Relaxed structures: LaPt on amorphous HfSiO4

The learned potential PET-MAD made the oxide and the electrode by melting and quenching. DFT then relaxed the atoms toward forces of 0.1 eV/Å.

A periodic stack of oxide and electrode (Hf19La24O76Pt23Si19), relaxed in r2SCAN:
161
Lattice="10.5 0 0 0 10.5 0 0 0 26.2415" pbc="T T T"
O 1.399 0.907 0.388
O 7.166 6.786 0.356
Si 10.459 1.713 0.496
O 2.759 9.12 0.686
O 5.987 9.198 0.744
O 8.655 8.703 1
O 4.464 6.614 1.208
Si 7.159 8.152 1.224
Hf 10.484 8.205 1.241
Hf 6.14 0.701 1.37
O 0.495 6.322 1.614
O 4.114 1.018 1.803
O 10.046 1.91 2.042
Hf 2.346 10.423 2.087
O 6.346 4.898 2.245
Si 4.883 5.608 2.369
O 7.636 0.297 2.516
O 0.388 9.781 2.462
O 3.837 4.348 2.58
O 9.203 4.721 2.913
O 7.043 7.927 2.85
O 6.039 2.252 2.979
Si 10.328 5.863 3.015
Hf 4.105 2.541 3.185
Hf 7.562 3.694 3.239
Hf 9.42 0.489 3.342
O 9.569 7.346 3.321
O 2.879 9.149 3.551
O 2.303 1.47 3.666
O 4.921 6.447 3.785
Si 8.194 7.933 3.985
O 0.842 5.584 4.215
O 8.544 2.137 4.437
O 8.537 9.38 4.641
O 6.983 4.378 4.976
Si 2.758 8.932 5.124
O 7.799 6.943 5.203
Si 2.543 1.424 5.309
O 4.043 2.194 5.256
Si 4.432 6.567 5.287
O 3.24 5.536 5.575
O 1.499 8.058 5.68
O 4.088 8.119 5.694
Hf 9.962 2.348 5.878
Si 7.099 5.684 5.902
O 2.777 10.4 5.852
La 6.782 0.614 6.036
Hf 1.344 6.015 6.094
O 1.551 2.302 6.216
O 5.59 6.079 6.348
O 10.312 4.413 6.418
La 10.097 9.349 6.991
La 4.334 3.782 7.338
O 7.903 5.297 7.253
O 10.202 6.774 7.25
Si 9.503 5.32 7.52
Pt 8.795 1.462 7.936
Pt 6.115 1.906 8.518
Pt 7.04 9.62 8.506
Pt 2.666 5.505 8.668
La 4.104 8.524 8.914
La 0.835 2.793 9.025
O 9.776 4.79 9.006
Pt 1.399 9.809 9.229
Pt 3.526 1.299 9.407
Pt 5.114 5.861 9.764
Pt 7.769 7.391 9.821
La 0.598 6.793 9.881
La 7.578 4.226 9.973
Pt 9.492 1.926 10.895
La 9.224 9.537 10.969
La 5.939 0.519 11.118
La 3.741 3.802 11.364
La 2.105 0.47 11.805
Pt 3.681 8.394 11.98
La 6.3 7.098 12.228
Pt 1.03 3.26 12.431
Pt 1.043 7.901 12.499
Pt 6.631 4.169 12.898
La 9.437 5.666 13.248
Pt 7.534 9.823 13.335
Pt 5.032 1.922 13.464
La 8.647 2.1 13.721
La 2.636 6.119 14.313
La 4.753 9.632 14.424
La 10.39 8.787 14.882
La 2.537 2.219 14.969
Pt 0.429 4.148 15.121
Pt 7.492 7.798 15.128
Pt 6.242 2.1 15.977
Pt 10.265 0.975 16.126
La 6.396 5.266 16.073
Pt 9.277 6.012 16.22
Pt 2.431 8.305 16.242
La 7.641 10.268 16.744
Pt 3.66 4.543 16.757
Pt 1.688 2.601 17.61
La 9.272 3.213 17.681
La 1.439 5.925 17.788
La 1.375 10.139 18.213
La 4.618 2.246 18.387
O 6.509 6.192 18.374
O 7.167 9.051 18.84
Si 7.071 7.445 19.202
O 4.343 10.389 19.445
O 5.959 3.81 19.799
Hf 4.914 5.687 19.844
O 2.931 6.232 19.882
O 8.47 7.058 19.958
O 10.373 9.051 19.962
O 8.545 2.823 20.134
O 6.445 1.271 20.212
O 5.774 7.589 20.241
Hf 6.108 9.799 20.476
Si 6.952 2.795 20.587
O 0.457 6.523 20.573
Si 9.815 7.681 20.578
O 2.089 10.049 20.618
Si 3.467 0.319 20.752
O 3.392 1.913 20.939
O 1.661 4.242 21.055
Si 1.883 5.824 21.072
O 0.574 1.529 21.436
O 4.815 5.364 21.731
Hf 0.462 10.029 21.887
O 4.454 10.157 21.944
Hf 9.254 2.159 22.028
O 7.094 9.191 22.047
O 9.574 8.242 22.14
O 7.152 2.946 22.188
Hf 2.034 2.742 22.315
O 2.33 6.299 22.549
Si 8.144 8.457 23.001
O 1.527 8.813 23.175
O 0.026 3.269 23.302
O 2.686 0.887 23.419
O 7.854 6.949 23.422
Si 4.215 0.303 23.49
O 3.088 3.698 23.621
Hf 4.106 5.353 23.587
O 5.352 1.371 23.716
O 8.397 1.501 23.847
O 0.173 0.239 23.927
Hf 6.719 2.632 24.337
Hf 1.386 7.075 24.272
O 8.41 9.371 24.314
O 5.736 4.393 24.475
O 5.323 6.947 24.458
Si 9.192 0.268 24.558
Si 10.001 4.071 24.67
O 8.335 4.184 24.693
O 0.068 5.564 24.7
O 4.067 9.701 24.665
Hf 7.039 5.938 24.864
Hf 1.927 9.867 24.967
O 2.964 6.219 25.123
O 0.451 8.425 25.595
O 10.448 3.11 25.919
Hf 4.061 7.809 25.861
O 9.352 0.664 26.112
O 6.645 1.909 26.195

A periodic stack of oxide and electrode (Hf19La24O76Pt23Si19), relaxed in r2SCAN:
161
Lattice="10.5 0 0 0 10.5 0 0 0 26.6421" pbc="T T T"
O 2.504 10.261 0.13
O 1.927 7.325 0.237
O 1.552 4.13 0.325
O 4.033 5.097 0.286
O 8.943 0.678 0.357
O 5.204 0.481 0.746
O 3.598 2.462 0.877
Si 3.028 4.002 0.949
O 7.573 8.55 1.044
Hf 1.28 9.131 1.118
Hf 5.769 9.108 1.324
Hf 8.69 6.984 1.397
O 9.911 2.807 1.535
Si 9.658 1.224 1.694
O 9.778 5.244 1.867
O 0.535 0.428 2.006
O 7.083 5.939 2.013
O 5.792 3.493 2.16
Hf 4.928 1.72 2.518
O 2.98 4.371 2.529
O 10.049 8.158 2.485
O 4.755 7.966 2.598
Si 6.567 4.689 2.922
O 2.43 9.211 2.913
O 6.342 0.128 2.957
O 8.765 1.168 3.066
Hf 9.81 3.886 3.351
O 7.893 4.056 3.615
Si 3.637 8.388 3.644
Hf 1.758 0.694 3.849
O 1.29 2.688 3.796
Si 7.649 0.298 3.903
Si 2.153 4.118 3.869
O 0.919 5.166 4.025
Si 9.825 8.679 4.03
O 5.584 5.239 4.138
O 8.28 9.305 4.196
O 5.032 1.96 4.497
O 2.948 7.211 4.547
O 0.357 9.78 4.505
O 4.408 9.329 4.744
O 3.209 4.204 5.075
O 9.673 7.417 5.065
O 7.43 0.993 5.365
Si 4.69 4.804 5.39
O 9.772 3.979 5.456
O 2.512 0.421 5.704
Hf 10.437 5.801 5.984
Si 3.687 9.89 6.08
Si 3.036 7.035 6.173
Hf 5.759 1.772 6.277
O 5.415 3.789 6.423
O 4.387 6.113 6.381
O 1.766 6.216 6.741
O 3.088 8.543 6.829
La 8.086 8.483 6.919
O 4.814 0.11 7.001
La 8.999 2.705 7.226
Pt 8.995 5.892 8.159
La 5.069 4.701 8.706
Pt 8.673 10.432 8.848
La 1.326 10.443 8.953
Pt 6.822 2.221 9.149
Pt 6.716 7.101 9.126
La 1.332 5.118 9.223
Pt 2.938 2.525 9.437
La 5.57 10.119 9.519
Pt 10.273 2.356 9.694
Pt 3.963 7.323 9.693
La 9.142 7.927 10.512
La 8.222 4.291 10.806
Pt 3.162 0.03 11.198
Pt 3.471 4.878 11.453
La 1.474 2.513 11.946
La 5.028 2.474 11.893
La 2.142 7.584 11.922
La 8.592 0.91 12.017
Pt 0.448 9.797 12.039
La 5.572 7.414 12.075
Pt 0.311 5.368 12.177
Pt 6.077 10.218 12.674
Pt 8.136 6.043 12.948
Pt 7.088 3.103 13.714
La 3.243 10.353 14.111
Pt 0.322 1.028 14.341
La 2.681 4.893 14.438
La 9.609 7.961 14.402
Pt 3.729 7.509 14.597
La 9.555 3.693 14.797
Pt 4.526 2.573 15.039
La 6.196 5.846 15.277
La 6.846 0.656 15.67
Pt 0.463 5.722 16.305
Pt 9.935 9.919 16.337
Pt 7.312 3.591 16.707
Pt 7.721 8.291 16.763
La 1.456 1.639 16.874
Pt 3.892 0.162 16.981
Pt 3.704 6.033 17.127
La 1.668 8.2 17.204
La 4.772 3.279 17.817
La 8.765 5.898 17.992
La 5.278 8.284 17.997
O 0.918 8.664 19.526
O 0.583 0.994 19.641
O 0.011 3.569 20.288
Si 0.5 10.016 20.343
O 5.102 2.817 20.396
O 10.185 6.234 20.388
O 8.079 4.67 20.496
Si 0.818 2.24 20.742
O 2.431 2.523 20.67
Si 9.635 4.803 20.941
O 9.56 9.534 21.001
Si 3.897 2.172 21.305
Hf 6.308 4.212 21.346
Hf 0.89 7.608 21.403
O 2.934 7.895 21.547
O 4.015 0.589 21.573
O 5.111 5.69 21.577
O 1.477 9.805 21.642
O 0.215 1.587 22.086
O 1.674 5.866 22.326
O 9.797 4.766 22.548
O 4.132 3.014 22.688
Hf 3.706 6.479 22.713
Hf 3.317 9.681 22.74
O 7.187 0.101 22.761
Hf 8.816 9.399 22.817
O 7.632 7.777 22.914
O 6.941 3.99 23.144
O 1.484 3.433 23.181
Si 0.763 4.837 23.249
O 10.455 8.009 23.215
O 4.934 8.165 23.197
O 2.216 0.114 24.046
Hf 0.926 1.634 23.952
Si 6.387 7.853 23.951
Si 6.494 0.186 24.222
Si 3.772 3.432 24.232
O 3.624 5.064 24.231
O 9.625 0.214 24.274
O 4.883 0.344 24.322
O 2.606 7.524 24.336
O 0.547 5.352 24.757
O 6.102 6.45 24.753
O 6.819 9.176 24.85
O 2.706 2.431 24.962
Hf 6.58 4.453 24.998
O 7.361 1.298 25.075
O 5.098 3.115 25.137
Hf 0.57 7.462 25.171
O 10.049 2.396 25.34
Si 8.942 1.159 25.453
Hf 3.782 0.975 26.042
O 8.14 4.139 26.027
Hf 3.634 6.796 25.998
O 0.02 8.975 26.248
O 9.568 6.489 26.313
O 4.763 8.248 26.488
Hf 10.099 4.403 26.617

A periodic stack of oxide and electrode (Hf19La24O76Pt23Si19), relaxed in r2SCAN:
161
Lattice="10.5 0 0 0 10.5 0 0 0 26.5621" pbc="T T T"
Hf 0.886 2.086 0.248
O 9.418 1.961 0.538
O 2.886 5.482 0.637
Hf 9.752 6.445 0.749
Si 1.655 9.059 0.819
O 7.564 9.844 0.868
O 0.697 7.816 1.094
Si 4.653 8.891 1.415
O 0.871 10.451 1.394
O 4.976 7.302 1.464
O 8.272 7.27 1.61
O 3.066 9.068 1.643
O 1.742 2.605 2.017
O 7.256 3.099 2.049
O 10.355 5.163 2.146
O 4.388 3.667 2.177
Hf 3.898 5.876 2.193
Hf 7.696 8.876 2.634
O 5.536 9.563 2.586
Si 3.084 2.721 2.835
Si 5.922 3.63 2.813
Si 0.206 10.428 2.969
O 5.965 5.258 3.114
O 9.562 9.32 3.065
O 3.837 1.379 3.24
O 10.028 1.345 3.358
O 2.781 6.647 3.606
Si 10.054 5.281 3.705
Hf 8.226 1.989 3.761
O 7.29 0.29 3.874
O 8.453 5.162 3.95
O 1.445 10.103 3.953
O 2.813 3.687 4.13
O 7.099 7.518 4.145
O 6.034 2.743 4.151
Si 7.045 5.939 4.25
Hf 5.229 0.435 4.261
O 0.2 6.635 4.346
O 0.207 4.051 4.569
Si 1.744 6.791 4.836
O 3.951 9.546 4.781
Si 2.406 9.671 5.178
Si 1.682 3.962 5.268
O 8.197 2.44 5.634
O 6.555 5.339 5.674
O 1.886 8.168 5.679
O 2.02 5.493 5.844
O 5.261 1.233 6.203
O 2.271 0.169 6.444
O 1.645 2.863 6.419
Hf 6.318 3.345 6.378
O 4.383 3.628 6.838
Hf 3.41 1.839 7.171
La 9.811 2.251 7.497
La 7.242 6.85 7.677
Pt 4.677 8.288 8.097
La 3.479 5.494 8.225
La 6.549 0.23 8.428
La 1.713 9.19 8.467
Pt 7.593 3.875 8.558
Pt 9.442 10.037 8.667
Pt 3.75 0.698 9.475
Pt 2.534 3.309 9.577
Pt 8.527 1.839 10.336
La 9.879 5.018 10.393
Pt 6.929 6.251 10.367
La 5.597 3.172 10.502
Pt 1.822 6.96 10.49
La 4.571 8.273 10.898
La 0.831 1.537 11.191
La 8.645 9.1 11.319
Pt 6.194 0.437 11.401
Pt 3.503 0.429 12.219
La 2.835 4.928 12.484
Pt 10.131 6.735 12.631
Pt 0.187 3.837 13.124
La 1.886 8.664 13.122
Pt 4.856 2.617 13.151
La 6.975 6.114 13.164
La 8.242 2.249 13.532
Pt 10.037 10.494 13.561
Pt 4.442 7.054 14.375
La 5.626 10.008 14.403
Pt 8.432 8.436 14.587
La 1.732 1.524 14.784
Pt 2.021 4.464 15.335
La 10.04 5.955 15.488
La 4.845 3.978 15.696
Pt 0.605 8.919 15.663
Pt 7.606 4.576 15.812
Pt 3.226 9.758 16.051
Pt 6.918 1.676 16.303
Pt 9.778 2.762 16.503
La 6.624 7.338 16.487
La 2.698 7.081 16.843
La 9.102 10.473 16.939
O 0.53 6.082 17.817
La 4.811 0.64 18.022
La 1.582 3.508 18.238
La 7.505 3.736 18.564
Pt 4.653 3.477 18.782
Si 10.489 6.254 19.309
O 8.975 5.743 19.652
O 0.125 7.778 19.865
O 0.885 5.128 20.11
O 1.747 2.172 20.183
O 3.397 0.022 20.3
O 8.675 9.499 20.413
O 5.954 9.598 20.374
O 0.76 10.218 20.509
Si 10.226 9.029 20.84
Si 1.977 0.756 20.854
O 7.06 4.348 20.965
O 3.985 7.989 21.047
Si 4.425 9.511 21.085
Si 7.314 9.014 21.158
O 7.398 7.394 21.427
Hf 5.126 4.103 21.5
Hf 8.377 5.569 21.614
O 3.288 4.981 21.688
Hf 1.368 4.792 21.998
O 7.712 1.529 22.314
O 9.337 3.793 22.388
O 10.171 8.592 22.38
O 2.137 0.888 22.49
O 5.234 2.454 22.452
Hf 3.57 6.84 22.647
O 4.57 10.125 22.584
O 5.433 5.935 22.652
O 7.025 9.398 22.715
O 10.29 5.888 22.779
O 10.195 1.437 23.014
Si 8.877 2.34 22.993
O 2.389 8.609 23.234
Hf 6.082 0.844 23.26
Si 1.204 1.718 23.539
O 1.544 3.325 23.467
Hf 6.601 7.445 23.576
Hf 0.772 7.486 23.634
O 7.891 5.861 23.67
O 4.695 7.96 24.144
O 2.324 6.072 24.241
O 8.475 2.898 24.516
Hf 9.454 4.855 24.518
Hf 3.553 9.59 24.512
O 4.371 1.062 24.686
O 4.233 3.872 24.693
O 6.931 0.369 25.044
O 1.283 1.155 25.04
O 10.229 6.589 25.283
O 7.178 8.229 25.307
Si 4.421 2.485 25.537
Hf 2.522 4.544 25.484
O 2.106 9.152 25.832
O 0.598 3.893 25.86
Si 6.788 9.613 26.054
O 5.845 2.588 26.306
O 3.039 2.584 26.406
O 8.509 4.801 26.363
Hf 7.835 2.909 26.505
O 5.102 9.477 26.476

A periodic stack of oxide and electrode (Hf19La24O76Pt23Si19), relaxed in r2SCAN:
161
Lattice="10.5 0 0 0 10.5 0 0 0 26.4648" pbc="T T T"
O 3.691 3.359 0.079
Si 0.006 1.661 0.222
O 9.532 6.196 0.23
O 10.255 0.031 0.351
Hf 4.544 1.662 0.503
O 1.679 4.844 0.503
O 3.294 10.251 0.452
O 6.437 2.091 0.594
Si 7.882 2.7 0.95
Hf 0.689 6.539 0.96
O 7.907 4.274 1.064
O 6.577 7.122 1.231
O 9.339 8.485 1.371
O 1.395 8.678 1.506
O 0.585 2.255 1.622
Si 10.464 9.581 1.706
Si 2.949 9.331 1.781
Hf 2.417 3.458 1.925
Hf 8.291 6.021 1.947
O 4.07 8.219 1.968
O 3.585 1.936 2.171
O 8.301 1.821 2.356
O 6.701 9.989 2.387
O 3.464 5.045 2.472
O 10.356 5.96 2.762
O 10.435 0.002 2.97
Hf 5.741 8.177 3.128
O 2.717 10.166 3.13
Si 7.203 0.807 3.171
O 7.479 4.96 3.446
O 7.827 7.557 3.508
O 6.024 1.747 3.682
Hf 10.322 1.911 3.681
O 1.285 3.487 3.688
Si 3.863 5.401 3.991
O 4.955 6.585 4.13
O 8.188 0.445 4.464
O 4.817 9.346 4.466
O 9.401 3.64 4.634
Si 3.411 10.14 4.604
Hf 0.562 5.084 4.749
O 2.423 5.942 4.672
O 4.274 4.038 4.767
Si 8.036 4.564 4.875
Si 8.599 7.685 4.939
O 3.627 1.129 5.228
O 10.022 8.369 5.182
O 0.757 1.252 5.263
Hf 5.416 2.519 5.415
O 8.804 6.027 5.428
O 2.429 9.364 5.669
O 6.964 3.788 5.787
O 7.504 8.645 5.792
Si 7.717 10.314 5.939
O 6.455 0.711 6.425
Hf 2.179 2.33 6.383
O 1.16 4.096 6.393
Hf 0.54 9.744 6.601
La 3.128 7.218 6.709
O 9.012 10.408 6.921
O 4.246 2.624 7.127
La 4.268 0.248 8.059
Pt 0.977 7.784 8.373
Pt 1.368 1.193 8.499
La 8.608 7.593 8.474
La 0.616 4.569 8.827
Pt 8.149 4.566 8.823
La 8.546 1.403 8.924
La 5.282 4.024 8.896
Pt 3.138 5.98 9.459
Pt 5.819 0.699 10.116
La 5.324 7.871 10.469
Pt 7.999 9.482 10.556
La 0.65 9.556 10.799
Pt 0.021 2.167 10.862
Pt 10.093 6.712 10.906
La 2.822 2.295 11.385
La 8.205 4.396 11.616
Pt 3.493 9.849 11.596
Pt 5.586 2.92 11.667
Pt 4.918 5.462 11.889
La 2.162 6.279 12.282
La 6.083 0.342 13.015
La 8.329 7.969 13.103
Pt 4.966 7.937 13.345
La 9.99 1.37 13.8
Pt 6.625 5.822 14.035
Pt 0.541 8.287 13.985
Pt 7.492 2.914 14.13
Pt 1.63 3.663 14.221
La 2.896 9.876 14.533
La 4.551 3.655 14.822
La 9.527 4.862 15.011
Pt 7.82 10.032 15.379
Pt 5.157 0.785 15.873
La 1.922 6.418 16.061
La 5.919 7.922 16.117
Pt 0.275 1.971 16.543
Pt 6.744 4.963 16.742
La 10.274 9.259 16.716
La 7.604 2.05 16.896
Pt 2.383 3.822 17.034
Pt 3.125 8.673 17.207
Pt 9.296 6.283 17.265
La 3.099 1.166 17.983
La 4.607 5.013 18.625
La 0.075 4.155 18.757
O 10.46 8.645 19.407
O 6.356 1.271 19.787
O 4.245 2.787 19.751
O 8.207 9.962 19.8
Si 9.566 9.516 20.495
O 2.623 0.843 20.589
Si 5.574 2.442 20.628
O 0.346 6.012 20.575
Si 0.462 7.583 20.62
O 5.76 9.32 20.647
Si 6.888 10.476 20.604
O 6.502 3.742 20.771
O 1.042 3.469 21.077
O 10.427 0.102 21.298
O 1.732 8.323 21.264
Hf 2.858 2.791 21.39
O 3.575 4.774 21.41
O 9.545 8.167 21.518
O 4.584 7.265 21.653
Hf 1.759 10.251 21.901
Si 5.58 8.487 22.041
O 7.307 0.354 22.104
O 4.95 1.972 22.069
Hf 10.427 4.695 22.249
Si 4.239 5.853 22.391
Hf 7.238 4.218 22.587
O 7.008 7.971 22.562
O 1.991 1.506 23.057
O 5.579 5.288 23.072
O 8.633 5.537 23.207
O 4.918 9.518 23.158
O 0.441 6.749 23.344
Hf 8.725 7.482 23.396
O 3.141 6.324 23.596
Hf 6.301 0.992 23.713
O 0.07 3.342 23.689
O 7.108 2.742 23.813
O 2.206 8.904 23.852
Si 1.805 7.287 24.003
Si 1.415 2.619 24.143
O 2.609 3.729 24.157
O 9.561 8.794 24.637
Hf 3.857 9.581 24.94
O 4.579 0.933 24.971
O 7.264 10.474 25.143
O 7.366 7.456 25.297
O 1.152 1.859 25.561
Hf 3.202 5.059 25.56
O 1.934 6.942 25.613
O 5.03 8.369 25.813
O 5.035 5.808 25.875
Hf 8.348 9.138 26.037
Si 5.972 7.083 26.149
O 9.056 2.263 26.357

A periodic stack of oxide and electrode (Hf19La24O76Pt23Si19), relaxed in r2SCAN:
161
Lattice="10.5 0 0 0 10.5 0 0 0 27.6966" pbc="T T T"
O 1.637 9.56 0.066
O 10.341 2.854 0.181
O 6.997 4.82 0.291
O 4.463 8.223 0.396
Si 5.899 3.848 0.89
O 9.497 10.421 0.884
O 4.459 4.631 1.129
O 9.438 5.786 1.317
O 7.536 7.458 1.445
Hf 10.135 1.714 1.707
Si 1.725 9.545 1.681
O 3.021 6.434 1.796
Hf 7.847 9.354 1.798
Hf 0.858 6.064 1.898
Si 4.643 8.816 1.953
O 5.947 9.789 2.144
O 0.91 8.226 2.229
O 3.25 9.584 2.209
O 1.178 0.482 2.333
O 1.944 4.212 2.251
Si 3.366 4.937 2.325
O 8.293 1.717 2.427
O 6.314 3.401 2.397
Hf 8.386 6.364 3.083
O 4.795 7.742 3.152
Si 7.612 2.93 3.272
O 8.837 8.484 3.423
O 8.615 4.199 3.544
O 0.195 2.5 3.576
O 4.045 4.837 3.84
O 3.569 1.528 3.873
O 1.428 6.227 4.095
Hf 1.663 1.319 4.237
Hf 0.192 7.83 4.236
Hf 0.129 4.586 4.369
O 6.777 6.182 4.396
O 1.508 9.633 4.502
O 6.993 2.249 4.608
Hf 5.022 6.716 4.761
Hf 5.154 1.632 4.958
O 9.498 6.295 5.123
O 2.005 3.563 5.162
Si 3.444 4.263 5.357
O 4.545 3.195 5.95
Si 1.395 9.652 6.144
O 1.14 0.784 6.232
O 3.742 5.627 6.177
O 5.011 8.07 6.247
O 5.039 0.222 6.282
O 0.282 8.503 6.386
O 2.79 9.309 6.89
Si 4.423 9.39 6.968
La 9.543 6.361 7.511
La 10.418 2.13 7.922
La 6.588 3.511 8.429
O 4.78 9.314 8.54
La 4.081 6.529 8.573
La 7.107 9.256 9.331
Pt 7.096 6.267 9.38
Pt 9.502 4.175 9.494
Pt 8.157 1.628 9.888
Pt 1.05 5.932 9.935
Pt 0.82 0.995 10.315
Pt 4.674 4.244 10.331
La 3.638 0.042 10.505
La 0.305 8.625 10.531
Pt 2.964 7.519 11.114
La 1.964 3.565 11.427
Pt 8.277 8.021 11.896
Pt 6.267 9.959 11.902
La 9.092 5.219 12.02
La 6.216 2.683 12.202
La 5.525 6.635 12.169
La 9.196 0.563 12.607
Pt 1.666 10.065 12.787
Pt 3.521 1.738 13.19
La 1.702 7.194 13.813
Pt 0.826 4.217 14.136
La 4.502 9.683 14.123
Pt 8.625 3.135 14.152
Pt 6.495 4.943 14.429
La 8.043 7.743 14.898
La 3.759 4.015 15.098
Pt 4.466 6.941 15.196
La 1.153 1.111 15.393
Pt 8.914 0.019 15.471
La 6.754 1.794 16.095
Pt 0.353 8.379 16.121
Pt 3.845 0.82 16.516
Pt 8.171 4.723 16.665
Pt 6.236 9.135 16.711
La 0.418 5.32 16.849
La 2.956 8.417 17.379
Pt 5.476 3.509 17.94
La 6.003 6.328 17.86
Pt 3.179 5.334 18.064
La 9.003 9.489 18.191
Pt 10.369 1.656 18.286
La 2.803 2.345 18.787
La 8.28 3.277 19.238
O 5.568 6.165 20.433
O 10.072 9.527 20.408
Hf 3.764 5.311 20.639
O 8.154 7.628 20.751
O 2.134 1.372 20.986
Hf 0.189 0.885 21.074
O 3.674 3.355 21.153
Si 9.45 8.373 21.393
O 9.515 2.475 21.502
O 8.039 4.618 21.554
O 0.118 7.339 21.732
O 2.371 6.067 21.763
Hf 6.967 6.295 21.898
Si 3.231 2.034 22.026
O 4.447 1.001 22.246
O 0.124 4.741 22.217
Si 9.289 3.863 22.324
Si 0.926 6.15 22.473
O 8.989 9.304 22.656
O 0.609 0.308 22.974
O 6.371 9.207 23.003
O 5.479 5.966 23.223
O 7.08 1.63 23.543
O 2.56 2.294 23.464
O 7.943 7.109 23.483
Si 7.795 8.7 23.547
Hf 5.559 0.399 23.736
O 8.822 3.591 23.86
O 0.964 6.421 24.049
O 3.616 4.454 24.082
Si 7.428 2.871 24.525
Si 5.054 5.09 24.52
Si 0.868 10.463 24.521
O 6.263 3.981 24.635
Si 2.627 3.343 24.711
O 2.446 10.416 24.937
O 1.103 3.71 25.009
O 0.275 9.011 25.107
O 7.896 9.356 25.084
O 5.098 1.488 25.289
O 10.447 0.895 25.57
O 5.274 9.398 25.593
O 8.103 2.508 25.936
Hf 0.671 6.984 25.888
Hf 9.955 3.343 26.019
O 4.717 5.677 26.001
O 2.679 7.67 26.061
O 3.223 2.927 26.177
O 9.595 5.345 26.184
Si 6.676 8.867 26.201
O 6.867 7.31 26.378
Hf 3.315 9.593 26.497
Hf 9.476 9.833 26.602
Si 4.431 1.951 26.671
O 9.644 7.875 27.017
Hf 8.238 6.26 27.43
Hf 3.547 6.45 27.402
O 7.428 9.684 27.407
O 3.854 0.707 27.495
O 1.531 5.966 27.468
O 5.542 2.65 27.609

A periodic stack of oxide and electrode (Hf19La24O76Pt23Si19), relaxed in r2SCAN:
161
Lattice="10.5 0 0 0 10.5 0 0 0 25.7776" pbc="T T T"
O 7.113 5.357 0.029
Si 6.246 6.74 0.006
Si 3.506 4.165 0.127
O 2.89 8.353 0.079
Si 6.702 3.793 0.213
Si 2.611 9.967 0.199
O 2.994 5.711 0.357
O 7.234 7.919 0.401
O 6.598 0.208 0.789
O 10.367 6.098 0.81
O 3.854 0.153 0.932
Si 10.07 10.444 0.879
Si 3.453 7.119 1.048
O 5.059 6.868 1.115
O 1.265 10.428 1.114
O 9.478 9.07 1.445
O 3.091 3.398 1.489
O 7.302 3.225 1.579
Si 5.249 0.222 1.738
O 9.701 1.132 1.911
Hf 7.625 8.866 2.099
O 0.302 3.308 2.365
O 2.894 7.493 2.497
O 5.492 9.287 2.526
Hf 0.198 5.286 2.574
O 5.105 1.384 2.794
Hf 8.72 2.894 2.903
Hf 1.022 1.309 3.061
Si 3.103 3.807 3.05
O 2.181 5.097 3.311
O 8.986 4.771 3.398
O 7.83 10.245 3.563
O 7.331 7.591 3.678
O 2.608 2.404 3.756
O 4.519 3.984 3.814
O 0.484 6.8 4.004
O 7.379 2.253 4.332
O 1.429 10.386 4.253
O 10.076 1.832 4.415
O 4.816 6.77 4.431
Hf 2.7 6.974 4.439
Hf 5.359 8.723 4.476
Hf 4.613 2.013 4.651
Si 7.367 0.691 4.757
O 3.524 8.849 5.133
O 5.834 0.283 5.181
Si 7.626 7.267 5.26
Si 0.022 7.064 5.539
O 7.334 5.72 5.712
O 9.102 7.822 5.665
Hf 5.084 5.163 5.772
Si 9.769 1.393 5.947
O 3.095 5.564 5.861
O 8.393 0.499 6.031
O 3.406 1.123 5.978
O 6.579 8.253 6.038
O 5.287 3.199 6.147
O 1.335 7.878 6.053
Hf 2.168 10.087 6.183
O 10.37 5.647 6.322
O 0.387 0.549 6.745
O 9.578 2.763 6.774
Hf 8.761 4.559 6.906
La 1.942 5.832 7.973
La 4.691 1.813 8.173
La 5.174 8.438 8.315
La 8.814 9.554 8.644
La 0.682 2.171 8.877
Pt 2.965 10.224 8.86
Pt 8.99 4.556 9.418
La 5.946 5.138 9.514
Pt 9.792 7.071 9.603
Pt 3.051 3.87 9.87
Pt 6.292 0.017 9.96
Pt 3.648 6.745 10.203
Pt 7.175 7.671 10.355
La 1.426 8.544 10.654
Pt 10.476 0.547 11.045
La 8.152 2.209 11.181
La 0.565 4.954 11.553
La 3.144 1.639 11.706
Pt 5.525 3.38 11.715
La 4.81 8.668 12.18
La 8.627 9.104 12.522
La 7.614 5.571 12.714
Pt 6.325 0.525 12.769
Pt 0.232 2.612 12.968
La 3.679 5.334 12.973
Pt 1.186 7.32 13.353
La 0.986 0.053 14.2
Pt 2.595 3.052 14.374
Pt 3.829 0.343 14.532
Pt 5.695 6.944 14.495
Pt 8.582 0.896 14.64
La 5.793 2.722 14.566
Pt 8.58 3.64 14.644
Pt 8.561 7.271 14.934
La 0.524 5.171 15.366
La 3.11 8.019 15.585
La 6.35 9.58 15.622
Pt 0.114 2.304 16.126
Pt 0.357 8.114 16.057
Pt 3.937 4.94 16.167
La 7.055 5.393 16.725
La 3.061 2.172 17.003
La 9.658 10.279 17.347
Pt 7.887 8.198 17.527
Pt 4.872 7.316 17.743
Hf 0.069 3.005 18.517
O 8.963 4.207 18.72
La 2.688 5.892 18.714
O 1.92 2.496 19.337
O 9.902 1.234 19.35
O 9.395 6.769 19.362
La 6.293 8.73 19.738
Si 8.609 5.355 19.762
O 6.994 5.528 19.762
O 3.719 4.121 20.177
O 7.594 0.614 20.376
O 5.903 2.676 20.584
Si 2.611 3.035 20.718
Si 9.113 1.202 20.762
Hf 5.586 4.629 20.892
Si 9.83 7.012 20.919
O 0.903 7.252 21.122
Si 6.378 1.309 21.247
O 5.249 0.129 21.311
O 9.004 2.728 21.319
O 9.251 5.473 21.314
O 1.536 3.952 21.524
O 8.88 8.158 21.571
O 3.156 1.901 21.76
O 9.747 0.232 21.86
O 4.485 6.05 21.944
O 6.439 7.79 22.155
O 1.858 9.807 22.201
O 6.763 4.551 22.483
Hf 3.672 0.181 22.679
O 7.074 1.653 22.699
Hf 1.86 7.826 22.774
Si 5.063 7.228 22.863
Si 7.889 8.159 22.887
O 3.903 8.4 22.852
Hf 8.254 3.508 23.012
Hf 1.175 3.897 23.446
Hf 0.353 0.14 23.468
O 0.411 2.097 23.547
O 7.653 9.569 23.598
O 1.366 6.05 23.697
O 8.402 7.016 23.868
O 9.765 4.567 23.987
O 0.379 8.409 23.968
O 5.053 0.45 24.103
O 5.451 6.869 24.372
O 2.337 0.076 24.508
Hf 6.896 0.64 24.526
O 2.725 3.61 24.626
Hf 10.131 6.507 24.704
O 7.375 2.804 24.841
O 9.636 0.242 25.145
O 5.092 3.841 25.762
